Relaxed point defects in LiMgSb (F-43m)

Each is one defect in a periodic cell, named by the atoms that it adds and removes. Nearby atoms may have rearranged, and its site needn't be the most stable one. Unless it was free, the lattice is the bulk crystal's, which may come from another functional.

One interstitial H atom (HLi4Mg4Sb4, net moment 0.9 μB), relaxed in r2SCAN with the lattice free:
13
Lattice="0.0646 -0.0097 -6.6547 6.6798 0.0101 -0.0647 -0.0101 -6.6383 -0.0097" pbc="T T T"
Sb 4.998 -1.646 -5.168
Sb 1.65 -4.97 -4.947
Mg 3.385 -3.28 -3.415
Li 6.659 -3.266 -3.447
Li 3.371 -0.006 -3.439
Mg 6.652 -0.048 -3.443
Sb 5.071 -4.966 -1.817
Sb 1.672 -1.665 -1.755
H 2.091 -4.964 -0.589
Mg 3.275 -6.544 -0.192
Li 3.262 -3.416 -0.176
Li 6.669 -6.618 -0.146
Mg -0.002 -3.31 -0.078
